Relaxed structures from a DFT study of SiMe3(NMe2) adsorbed on α-quartz SiO2(0001) with 9.7 geminal silanols per nm²

They can include metastable forms and reference structures, such as a clean host or a free molecule. Learned potentials proposed many of the starting structures, and made any amorphous part.

A slab (C5H43NO84Si36), relaxed in r2SCAN+rVV10 with the first 56 atoms held:
169
Lattice="12.8783 0 0 -6.4392 11.153 0 0 0 30" pbc="T T F"
O 4.898 0.035 5
H 0.004 0.703 5.009
O 0.299 1.628 5
H 8.283 2.296 5.009
O 8.578 3.221 5
H 3.683 3.89 5.009
O 3.978 4.815 5
H -0.916 5.483 5.009
O -0.621 6.408 5
H 7.363 7.076 5.009
O 7.658 8.001 5
H 2.764 8.669 5.009
O 3.058 9.595 5
H -1.836 10.263 5.009
H 6.634 0.006 5.192
H 2.035 1.599 5.192
H 10.314 3.192 5.192
H 5.714 4.786 5.192
H 1.115 6.379 5.192
H -3.485 7.972 5.192
H 4.794 9.565 5.192
O 7.541 0.274 5.441
O 2.942 1.867 5.441
O -1.658 3.46 5.441
O 6.621 5.053 5.441
O 2.022 6.647 5.441
O -2.578 8.24 5.441
O 5.701 9.833 5.441
Si 4.106 0.968 6.098
Si -0.493 2.562 6.098
Si 7.786 4.155 6.098
Si 3.187 5.748 6.098
Si -1.413 7.341 6.098
Si 6.866 8.935 6.098
Si 2.267 10.528 6.098
O 9.677 0.513 6.697
O 5.077 2.107 6.697
O 0.478 3.7 6.697
O 8.757 5.293 6.697
O 4.157 6.887 6.697
O -0.442 8.48 6.697
O -5.042 10.073 6.697
O -0.869 1.538 7.291
O 7.41 3.131 7.291
O 2.81 4.724 7.291
O -1.789 6.317 7.291
O 6.49 7.911 7.291
O 1.891 9.504 7.291
O -2.709 11.097 7.291
Si 10.744 0.739 7.89
Si 6.144 2.333 7.89
Si 1.545 3.926 7.89
Si -3.054 5.519 7.89
Si 5.224 7.113 7.89
Si 0.625 8.706 7.89
Si -3.974 10.299 7.89
O 6.651 0.912 8.455
O 2.01 2.507 8.495
O 10.297 4.107 8.503
O 5.69 5.689 8.483
O 1.095 7.285 8.483
O -3.508 8.88 8.488
O 4.783 10.477 8.493
O 10.061 1.577 9.09
O 5.468 3.16 9.1
O 0.865 4.76 9.095
O 9.136 6.363 9.092
O 4.557 7.953 9.1
O -0.065 9.536 9.086
O -4.657 11.132 9.095
Si 1.727 1.47 9.704
Si 10.022 3.064 9.709
Si 5.423 4.657 9.697
Si 0.824 6.253 9.695
Si -3.778 7.855 9.708
Si 4.515 9.447 9.709
Si -0.102 11.039 9.661
O 4.866 0.136 10.265
O 0.27 1.666 10.371
O 8.563 3.268 10.374
O 3.966 4.854 10.367
O -0.627 6.454 10.376
O 7.671 8.092 10.423
O 3.052 9.655 10.37
O 7.444 0.097 10.816
O 2.854 1.702 10.843
O -1.722 3.288 10.841
O 6.566 4.901 10.815
O 1.969 6.493 10.81
O -2.622 8.089 10.815
O 5.648 9.689 10.839
Si 4.187 1.018 11.434
Si -0.436 2.578 11.507
Si 7.858 4.209 11.484
Si 3.261 5.8 11.473
Si -1.331 7.4 11.481
Si 6.947 9.028 11.534
Si 2.321 10.592 11.468
O 5.243 2.124 11.95
O 9.789 0.574 11.955
O 0.642 3.661 12.027
O 8.938 5.291 11.994
O 4.343 6.884 11.973
O -0.258 8.49 11.985
O -4.888 10.125 12.083
O 3.83 0.099 12.704
O -0.9 1.729 12.8
O 7.389 3.385 12.794
O 2.798 4.98 12.785
O -1.787 6.578 12.797
O 6.469 8.176 12.824
O 1.896 9.757 12.789
Si 10.676 0.893 13.278
Si 6.131 2.479 13.258
Si 1.574 4.049 13.293
Si -3.03 5.665 13.283
Si 5.231 7.245 13.281
Si 0.653 8.845 13.277
Si -3.891 10.469 13.323
O 6.863 1.232 13.986
O 2.346 2.833 14.021
O -2.293 4.434 14.026
O 5.987 5.999 13.992
O 1.393 7.59 13.986
O -3.211 9.181 14.045
H -3.615 8.293 14.131
H 4.41 9.867 14.103
O 4.782 10.767 14.072
H 6.464 0.356 14.153
H 8.821 1.69 14.233
H 2.027 1.899 14.155
O 9.774 1.887 14.226
H 4.236 3.193 14.22
H 10.182 3.547 14.165
H 5.576 5.128 14.166
H 7.953 6.376 14.243
H 0.985 6.718 14.161
O 5.196 3.372 14.26
H -0.305 4.761 14.286
O 0.651 4.952 14.305
O 8.908 6.571 14.276
H 3.312 7.87 14.254
O 4.262 8.089 14.293
H -1.23 9.53 14.267
O -0.275 9.725 14.3
O 1.823 0.303 14.368
H 1.587 0.007 15.367
H -0.153 1.999 15.399
H 6.955 8.992 15.969
H 5.744 10.242 16.243
H 11.438 1.389 16.434
C -0.501 1.943 16.433
H 2.819 2.287 16.616
H -3.666 9.315 16.682
C 6.641 9.785 16.656
H -0.719 2.962 16.765
N -5.166 10.784 16.775
C -3.944 10.167 17.307
H -3.121 10.881 17.288
Si 0.795 1.18 17.525
C 2.321 2.246 17.587
H 6.408 9.322 17.622
H 2.038 3.27 17.844
H 3.044 1.909 18.332
H -4.079 9.809 18.335
H 12.104 0.255 19.218
C 0.128 0.87 19.242
H -0.134 1.815 19.724
H 0.86 0.37 19.88

A slab (C5H43NO84Si36), relaxed in r2SCAN+rVV10 with the first 56 atoms held:
169
Lattice="12.8783 0 0 -6.4392 11.153 0 0 0 30" pbc="T T F"
O 4.898 0.035 5
H 0.004 0.703 5.009
O 0.299 1.628 5
H 8.283 2.296 5.009
O 8.578 3.221 5
H 3.683 3.89 5.009
O 3.978 4.815 5
H -0.916 5.483 5.009
O -0.621 6.408 5
H 7.363 7.076 5.009
O 7.658 8.001 5
H 2.764 8.669 5.009
O 3.058 9.595 5
H -1.836 10.263 5.009
H 6.634 0.006 5.192
H 2.035 1.599 5.192
H 10.314 3.192 5.192
H 5.714 4.786 5.192
H 1.115 6.379 5.192
H -3.485 7.972 5.192
H 4.794 9.565 5.192
O 7.541 0.274 5.441
O 2.942 1.867 5.441
O -1.658 3.46 5.441
O 6.621 5.053 5.441
O 2.022 6.647 5.441
O -2.578 8.24 5.441
O 5.701 9.833 5.441
Si 4.106 0.968 6.098
Si -0.493 2.562 6.098
Si 7.786 4.155 6.098
Si 3.187 5.748 6.098
Si -1.413 7.341 6.098
Si 6.866 8.935 6.098
Si 2.267 10.528 6.098
O 9.677 0.513 6.697
O 5.077 2.107 6.697
O 0.478 3.7 6.697
O 8.757 5.293 6.697
O 4.157 6.887 6.697
O -0.442 8.48 6.697
O -5.042 10.073 6.697
O -0.869 1.538 7.291
O 7.41 3.131 7.291
O 2.81 4.724 7.291
O -1.789 6.317 7.291
O 6.49 7.911 7.291
O 1.891 9.504 7.291
O -2.709 11.097 7.291
Si 10.744 0.739 7.89
Si 6.144 2.333 7.89
Si 1.545 3.926 7.89
Si -3.054 5.519 7.89
Si 5.224 7.113 7.89
Si 0.625 8.706 7.89
Si -3.974 10.299 7.89
O 6.65 0.913 8.457
O 2.01 2.507 8.494
O 10.299 4.107 8.503
O 5.69 5.69 8.486
O 1.096 7.287 8.487
O -3.509 8.879 8.487
O 4.779 10.475 8.489
O 10.064 1.577 9.092
O 5.468 3.16 9.099
O 0.864 4.761 9.094
O 9.136 6.361 9.092
O 4.551 7.952 9.098
O -0.062 9.538 9.087
O -4.654 11.133 9.095
Si 1.731 1.471 9.704
Si 10.026 3.065 9.71
Si 5.423 4.657 9.699
Si 0.824 6.253 9.698
Si -3.781 7.853 9.705
Si 4.509 9.446 9.706
Si -0.097 11.04 9.664
O 4.873 0.136 10.274
O 0.275 1.666 10.374
O 8.568 3.27 10.377
O 3.966 4.853 10.369
O -0.627 6.456 10.378
O 7.66 8.077 10.409
O 3.052 9.659 10.375
O 7.451 0.104 10.817
O 2.862 1.708 10.838
O -1.717 3.288 10.841
O 6.566 4.897 10.818
O 1.968 6.488 10.816
O -2.628 8.089 10.814
O 5.646 9.688 10.831
Si 4.192 1.025 11.437
Si -0.43 2.579 11.509
Si 7.86 4.209 11.486
Si 3.261 5.795 11.479
Si -1.334 7.404 11.48
Si 6.944 9.023 11.517
Si 2.324 10.597 11.475
O 9.792 0.575 11.973
O 5.248 2.127 11.958
O 0.648 3.662 12.027
O 8.935 5.298 11.994
O 4.344 6.881 11.976
O -0.262 8.496 11.984
O -4.875 10.118 12.037
O 3.822 0.113 12.71
O -0.891 1.732 12.804
O 7.397 3.386 12.799
O 2.804 4.971 12.791
O -1.791 6.587 12.799
O 6.471 8.183 12.817
O 1.891 9.761 12.793
Si 10.693 0.891 13.288
Si 6.138 2.482 13.265
Si 1.571 4.052 13.3
Si -3.035 5.673 13.283
Si 5.235 7.249 13.279
Si 0.648 8.848 13.277
Si -3.908 10.473 13.294
O 6.865 1.234 13.996
O -2.298 4.442 14.025
O 5.996 6.008 13.992
O 1.39 7.594 13.986
O -3.228 9.191 14.031
O 2.323 2.838 14.052
H -3.634 8.304 14.117
H 4.417 9.874 14.12
O 4.809 10.764 14.074
H 6.463 0.358 14.162
H 1.989 1.908 14.17
H 10.183 3.553 14.164
H 5.587 5.136 14.167
H 7.948 6.382 14.242
H 0.983 6.72 14.159
O 1.76 0.288 14.323
H 8.852 1.685 14.277
O 9.804 1.885 14.251
H 4.25 3.191 14.253
O 5.208 3.382 14.266
H -0.311 4.782 14.275
O 0.644 4.972 14.294
O 8.902 6.58 14.275
H 3.315 7.873 14.252
O 4.265 8.091 14.293
H -1.24 9.534 14.252
O -0.285 9.724 14.3
H -4.848 11.1 15.311
H 4.189 0.544 15.826
H 6.148 9.571 15.916
H -0.418 0.752 16.273
H 7.615 8.659 16.312
H -2.762 8.716 16.482
C 6.956 9.462 16.643
H 3.4 1.83 16.731
N -5.178 10.725 16.729
C 3.892 0.859 16.829
C 0.354 0.687 17.044
H 0.908 1.628 17.056
H 4.804 1.009 17.412
C -2.874 9.04 17.518
H 6.514 9.175 17.606
Si -3.64 10.732 17.632
H -0.134 0.555 18.016
H -1.877 9.066 17.965
H -3.455 8.285 18.052
C 2.472 0.018 19.418
H 2.09 1.035 19.531
H -4.69 10.489 19.873
H -3.043 11.102 19.998

A slab (C5H43NO84Si36), relaxed in r2SCAN+rVV10 with the first 56 atoms held:
169
Lattice="12.8783 0 0 -6.4392 11.153 0 0 0 30" pbc="T T F"
O 4.898 0.035 5
H 0.004 0.703 5.009
O 0.299 1.628 5
H 8.283 2.296 5.009
O 8.578 3.221 5
H 3.683 3.89 5.009
O 3.978 4.815 5
H -0.916 5.483 5.009
O -0.621 6.408 5
H 7.363 7.076 5.009
O 7.658 8.001 5
H 2.764 8.669 5.009
O 3.058 9.595 5
H -1.836 10.263 5.009
H 6.634 0.006 5.192
H 2.035 1.599 5.192
H 10.314 3.192 5.192
H 5.714 4.786 5.192
H 1.115 6.379 5.192
H -3.485 7.972 5.192
H 4.794 9.565 5.192
O 7.541 0.274 5.441
O 2.942 1.867 5.441
O -1.658 3.46 5.441
O 6.621 5.053 5.441
O 2.022 6.647 5.441
O -2.578 8.24 5.441
O 5.701 9.833 5.441
Si 4.106 0.968 6.098
Si -0.493 2.562 6.098
Si 7.786 4.155 6.098
Si 3.187 5.748 6.098
Si -1.413 7.341 6.098
Si 6.866 8.935 6.098
Si 2.267 10.528 6.098
O 9.677 0.513 6.697
O 5.077 2.107 6.697
O 0.478 3.7 6.697
O 8.757 5.293 6.697
O 4.157 6.887 6.697
O -0.442 8.48 6.697
O -5.042 10.073 6.697
O -0.869 1.538 7.291
O 7.41 3.131 7.291
O 2.81 4.724 7.291
O -1.789 6.317 7.291
O 6.49 7.911 7.291
O 1.891 9.504 7.291
O -2.709 11.097 7.291
Si 10.744 0.739 7.89
Si 6.144 2.333 7.89
Si 1.545 3.926 7.89
Si -3.054 5.519 7.89
Si 5.224 7.113 7.89
Si 0.625 8.706 7.89
Si -3.974 10.299 7.89
O 6.609 0.913 8.488
O 2.019 2.508 8.489
O 10.331 4.099 8.457
O 5.689 5.693 8.493
O 1.099 7.294 8.504
O -3.508 8.876 8.486
O 4.776 10.473 8.488
O 10.056 1.571 9.087
O 5.463 3.167 9.095
O 0.865 4.764 9.092
O 9.148 6.346 9.099
O 4.543 7.947 9.094
O -0.063 9.548 9.091
O -4.647 11.139 9.098
Si 1.749 1.48 9.706
Si 10.021 3.073 9.664
Si 5.409 4.658 9.704
Si 0.827 6.252 9.71
Si -3.776 7.843 9.698
Si 4.503 9.439 9.698
Si -0.102 11.039 9.705
O 8.552 3.323 10.273
O 4.9 0.111 10.41
O 0.292 1.692 10.375
O 3.953 4.852 10.373
O -0.632 6.456 10.377
O 7.644 8.038 10.367
O 3.051 9.643 10.377
O 7.49 0.122 10.815
O 2.885 1.722 10.831
O -1.749 3.289 10.818
O 6.54 4.895 10.838
O 1.961 6.474 10.842
O -2.635 8.083 10.818
O 5.646 9.672 10.818
Si 7.871 4.212 11.435
Si 4.184 1.056 11.518
Si -0.437 2.629 11.475
Si 3.248 5.764 11.509
Si -1.34 7.395 11.486
Si 6.94 8.979 11.479
Si 2.344 10.589 11.48
O 9.856 0.528 11.984
O 5.243 2.151 12.038
O 0.592 3.76 11.973
O 8.927 5.314 11.957
O 4.326 6.847 12.028
O -0.265 8.484 11.994
O -4.855 10.064 11.976
O 7.501 3.3 12.709
O 3.71 0.215 12.818
O -0.869 1.793 12.793
O 2.787 4.917 12.804
O -1.802 6.571 12.799
O 6.484 8.153 12.79
O 1.889 9.77 12.799
Si 10.767 0.88 13.278
Si 6.213 2.503 13.293
Si 1.493 4.075 13.288
Si -3.062 5.667 13.265
Si 5.25 7.234 13.301
Si 0.644 8.857 13.283
Si -3.964 10.433 13.279
O 6.9 1.22 14.021
O -2.335 4.418 13.994
O 1.381 7.625 14.023
O -3.202 9.192 13.992
O 5.069 10.779 13.987
H 6.492 0.334 14.114
H 1.653 1.906 14.122
O 2.05 2.793 14.071
O 6.003 6.018 14.05
H 8.878 1.567 14.249
H 10.142 3.543 14.16
H 5.667 5.091 14.176
H 0.983 6.737 14.164
H -3.612 8.321 14.169
H -1.25 9.567 14.242
H 4.663 9.905 14.16
O 1.503 0.12 14.294
O 9.833 1.756 14.3
O 5.444 3.463 14.331
H -0.348 4.868 14.276
O 0.604 5.067 14.252
H 7.93 6.374 14.254
O 8.887 6.566 14.267
H 3.37 7.966 14.277
O 4.326 8.155 14.296
O -0.296 9.763 14.276
H -5.886 11.055 14.252
H 5.271 3.1 15.313
H 7.859 3.727 15.85
H 3.439 1.488 15.854
H 4.931 0.616 16.249
H 3.227 3.808 16.282
H 7.42 0.73 16.467
C 4.242 1.389 16.589
N 4.943 2.674 16.715
H 7.016 4.984 16.749
C 7.537 4.029 16.85
C 3.996 3.747 17.056
H 4.516 4.706 17.103
H 8.435 4.206 17.446
C 7.29 1.042 17.505
H 3.797 1.066 17.539
Si 6.474 2.71 17.629
H 6.728 0.264 18.027
H 8.282 1.094 17.96
H 3.506 3.568 18.021
C 6.121 3.114 19.42
H 5.706 4.116 19.544
H 5.417 2.403 19.858
H 7.042 3.065 20.006

A slab (C5H43NO84Si36), relaxed in r2SCAN+rVV10 with the first 56 atoms held:
169
Lattice="12.8783 0 0 -6.4392 11.153 0 0 0 30" pbc="T T F"
O 4.898 0.035 5
H 0.004 0.703 5.009
O 0.299 1.628 5
H 8.283 2.296 5.009
O 8.578 3.221 5
H 3.683 3.89 5.009
O 3.978 4.815 5
H -0.916 5.483 5.009
O -0.621 6.408 5
H 7.363 7.076 5.009
O 7.658 8.001 5
H 2.764 8.669 5.009
O 3.058 9.595 5
H -1.836 10.263 5.009
H 6.634 0.006 5.192
H 2.035 1.599 5.192
H 10.314 3.192 5.192
H 5.714 4.786 5.192
H 1.115 6.379 5.192
H -3.485 7.972 5.192
H 4.794 9.565 5.192
O 7.541 0.274 5.441
O 2.942 1.867 5.441
O -1.658 3.46 5.441
O 6.621 5.053 5.441
O 2.022 6.647 5.441
O -2.578 8.24 5.441
O 5.701 9.833 5.441
Si 4.106 0.968 6.098
Si -0.493 2.562 6.098
Si 7.786 4.155 6.098
Si 3.187 5.748 6.098
Si -1.413 7.341 6.098
Si 6.866 8.935 6.098
Si 2.267 10.528 6.098
O 9.677 0.513 6.697
O 5.077 2.107 6.697
O 0.478 3.7 6.697
O 8.757 5.293 6.697
O 4.157 6.887 6.697
O -0.442 8.48 6.697
O -5.042 10.073 6.697
O -0.869 1.538 7.291
O 7.41 3.131 7.291
O 2.81 4.724 7.291
O -1.789 6.317 7.291
O 6.49 7.911 7.291
O 1.891 9.504 7.291
O -2.709 11.097 7.291
Si 10.744 0.739 7.89
Si 6.144 2.333 7.89
Si 1.545 3.926 7.89
Si -3.054 5.519 7.89
Si 5.224 7.113 7.89
Si 0.625 8.706 7.89
Si -3.974 10.299 7.89
O 6.618 0.92 8.502
O 2.012 2.503 8.486
O 10.292 4.097 8.482
O 5.689 5.693 8.488
O 1.103 7.29 8.489
O -3.471 8.877 8.457
O 4.774 10.475 8.497
O 10.062 1.573 9.094
O 5.457 3.176 9.092
O 0.872 4.766 9.097
O 9.138 6.349 9.089
O 4.544 7.947 9.095
O -0.055 9.544 9.092
O -4.651 11.126 9.099
Si 1.742 1.47 9.698
Si 10.021 3.067 9.694
Si 5.418 4.668 9.707
Si 0.833 6.26 9.706
Si -3.779 7.852 9.664
Si 4.493 9.438 9.706
Si -0.094 11.032 9.709
O 7.629 8.096 10.274
O 4.887 0.083 10.376
O 0.285 1.667 10.366
O 8.572 3.269 10.379
O 3.984 4.895 10.415
O -0.626 6.476 10.371
O 3.036 9.636 10.372
O 7.482 0.105 10.838
O 2.883 1.708 10.819
O -1.711 3.31 10.808
O 6.573 4.902 10.816
O 1.967 6.5 10.833
O -2.671 8.069 10.817
O 5.621 9.667 10.845
Si 6.95 8.979 11.442
Si 4.178 1.02 11.486
Si -0.417 2.618 11.47
Si 7.864 4.215 11.482
Si 3.264 5.836 11.524
Si -1.355 7.413 11.471
Si 2.331 10.551 11.506
O 9.847 0.482 12.023
O 5.253 2.109 11.993
O 0.667 3.703 11.964
O 8.937 5.307 11.988
O -0.331 8.55 11.966
O -4.869 10.08 11.962
O 4.316 6.931 12.056
O 6.583 8.063 12.713
O 3.717 0.194 12.798
O -0.878 1.804 12.786
O 7.406 3.396 12.799
O 2.792 4.989 12.821
O -1.782 6.573 12.788
O 1.869 9.703 12.8
Si 10.772 0.878 13.293
Si 6.161 2.482 13.282
Si 1.555 4.055 13.275
Si -3.026 5.662 13.276
Si 5.281 7.297 13.313
Si 0.582 8.847 13.277
Si -3.978 10.44 13.267
O 6.902 1.247 14.018
O 2.313 2.806 13.977
O -2.287 4.409 13.987
O 1.159 7.549 14.019
O -3.247 9.198 14.003
O 5.095 10.82 14.04
H 5.542 5.129 14.143
O 5.939 6.021 14.075
H 0.747 6.67 14.103
H 4.768 9.879 14.131
H 0.562 0.007 14.226
H 6.505 0.359 14.162
H 1.901 1.938 14.159
H 4.267 3.185 14.243
H 10.183 3.536 14.159
H -3.643 8.32 14.169
O 1.523 0.181 14.267
H 8.887 1.597 14.268
O 9.843 1.787 14.294
O 5.221 3.382 14.278
H -0.365 4.674 14.256
O 0.586 4.889 14.296
H 7.974 6.365 14.275
O 8.93 6.547 14.3
O 4.521 8.313 14.303
H -1.255 9.624 14.283
O -0.302 9.818 14.267
H 4.283 8.084 15.32
H 6.973 8.371 15.847
H 3.058 6.072 15.941
H 1.922 8.136 16.23
H 4.688 5.845 16.597
H 6.923 6.794 16.638
N 3.935 7.814 16.731
H 5.111 10.676 16.694
C 3.737 6.357 16.751
C 6.879 7.87 16.814
H 2.778 9.578 16.788
C 2.655 8.507 16.948
H 7.754 8.143 17.409
H 3.301 6.018 17.697
Si 5.323 8.413 17.68
C 5.222 10.271 17.703
H 2.267 8.344 17.962
H 6.148 10.678 18.117
H 4.397 10.643 18.313
H 5.355 6.623 19.409
C 5.241 7.709 19.408
H 4.294 7.948 19.897
H 6.042 8.122 20.026

A slab (C5H43NO84Si36), relaxed in r2SCAN+rVV10 with the first 56 atoms held:
169
Lattice="12.8783 0 0 -6.4392 11.153 0 0 0 30" pbc="T T F"
O 4.898 0.035 5
H 0.004 0.703 5.009
O 0.299 1.628 5
H 8.283 2.296 5.009
O 8.578 3.221 5
H 3.683 3.89 5.009
O 3.978 4.815 5
H -0.916 5.483 5.009
O -0.621 6.408 5
H 7.363 7.076 5.009
O 7.658 8.001 5
H 2.764 8.669 5.009
O 3.058 9.595 5
H -1.836 10.263 5.009
H 6.634 0.006 5.192
H 2.035 1.599 5.192
H 10.314 3.192 5.192
H 5.714 4.786 5.192
H 1.115 6.379 5.192
H -3.485 7.972 5.192
H 4.794 9.565 5.192
O 7.541 0.274 5.441
O 2.942 1.867 5.441
O -1.658 3.46 5.441
O 6.621 5.053 5.441
O 2.022 6.647 5.441
O -2.578 8.24 5.441
O 5.701 9.833 5.441
Si 4.106 0.968 6.098
Si -0.493 2.562 6.098
Si 7.786 4.155 6.098
Si 3.187 5.748 6.098
Si -1.413 7.341 6.098
Si 6.866 8.935 6.098
Si 2.267 10.528 6.098
O 9.677 0.513 6.697
O 5.077 2.107 6.697
O 0.478 3.7 6.697
O 8.757 5.293 6.697
O 4.157 6.887 6.697
O -0.442 8.48 6.697
O -5.042 10.073 6.697
O -0.869 1.538 7.291
O 7.41 3.131 7.291
O 2.81 4.724 7.291
O -1.789 6.317 7.291
O 6.49 7.911 7.291
O 1.891 9.504 7.291
O -2.709 11.097 7.291
Si 10.744 0.739 7.89
Si 6.144 2.333 7.89
Si 1.545 3.926 7.89
Si -3.054 5.519 7.89
Si 5.224 7.113 7.89
Si 0.625 8.706 7.89
Si -3.974 10.299 7.89
O 6.622 0.918 8.492
O 2.052 2.505 8.454
O 10.291 4.1 8.496
O 5.699 5.702 8.505
O 1.09 7.283 8.486
O -3.506 8.877 8.48
O 4.771 10.472 8.487
O 10.064 1.572 9.096
O 5.462 3.172 9.091
O 0.868 4.751 9.099
O 9.141 6.352 9.093
O 4.535 7.957 9.091
O -0.044 9.548 9.098
O -4.659 11.129 9.089
Si 1.744 1.48 9.662
Si 10.01 3.064 9.705
Si 5.425 4.659 9.711
Si 0.82 6.248 9.697
Si -3.779 7.846 9.693
Si 4.499 9.448 9.707
Si -0.084 11.042 9.709
O 0.273 1.728 10.268
O 4.896 0.101 10.377
O 8.553 3.259 10.372
O 3.966 4.866 10.377
O -0.642 6.439 10.359
O 7.649 8.048 10.374
O 3.068 9.684 10.419
O 7.491 0.133 10.835
O 2.852 1.697 10.815
O -1.74 3.294 10.843
O 6.559 4.878 10.844
O 1.959 6.488 10.82
O -2.634 8.086 10.807
O 5.654 9.683 10.815
Si -0.408 2.609 11.435
Si 4.165 1.038 11.474
Si 7.848 4.17 11.509
Si 3.255 5.802 11.487
Si -1.34 7.391 11.465
Si 6.944 8.995 11.479
Si 2.345 10.618 11.532
O 5.19 2.172 11.973
O 0.648 3.713 11.956
O 8.925 5.255 12.024
O 4.327 6.894 11.997
O -0.251 8.472 11.953
O -4.862 10.087 11.982
O 9.832 0.556 12.085
O -0.77 1.69 12.704
O 3.73 0.202 12.791
O 7.392 3.32 12.804
O 2.795 4.975 12.798
O -1.801 6.579 12.783
O 6.488 8.174 12.796
O 1.863 9.762 12.818
Si 10.821 0.917 13.324
Si 6.101 2.47 13.286
Si 1.538 4.068 13.263
Si -3.029 5.654 13.293
Si 5.242 7.263 13.283
Si 0.622 8.832 13.272
Si -3.952 10.442 13.275
O 6.662 1.178 14.047
O 2.267 2.822 13.995
O -2.267 4.446 14.043
O 5.98 6.028 14.018
O 1.376 7.588 13.986
O -3.211 9.187 13.981
H 6.263 0.291 14.105
H 10.298 3.503 14.133
O 5.064 10.793 14.064
H 1.865 1.947 14.159
H -0.36 4.782 14.229
H 5.585 5.139 14.16
H 0.967 6.716 14.16
H -3.619 8.314 14.157
H -1.319 9.454 14.209
H 4.663 9.905 14.164
O 1.556 0.165 14.298
O 10.08 1.922 14.337
H 4.266 3.26 14.286
O 5.219 3.455 14.265
O 0.6 4.961 14.264
H 7.964 6.378 14.264
O 8.92 6.565 14.292
H 3.355 7.985 14.253
O 4.311 8.17 14.284
O -0.368 9.669 14.268
H -5.838 11.128 14.257
H 2.442 10.417 15.337
H 9.885 1.756 15.368
H 8.252 3.331 16.143
H 7.5 1.755 16.376
C 2.159 10.264 16.381
H 1.088 10.457 16.454
H 2.316 9.208 16.616
H 5.438 10.96 16.59
H 10.536 3.691 16.737
N 9.561 1.831 16.83
C 8.227 2.451 16.794
H -1.326 2.353 17.286
C 10.553 2.783 17.346
Si 9.608 0.185 17.513
C 4.951 10.801 17.554
H 7.9 2.771 17.79
H 5.002 9.731 17.77
H 11.966 0.165 18.324
H 10.351 3.066 18.386
C 8.889 0.194 19.237
H 7.838 0.49 19.237
H 2.508 10.348 19.677
H 9.43 0.874 19.9
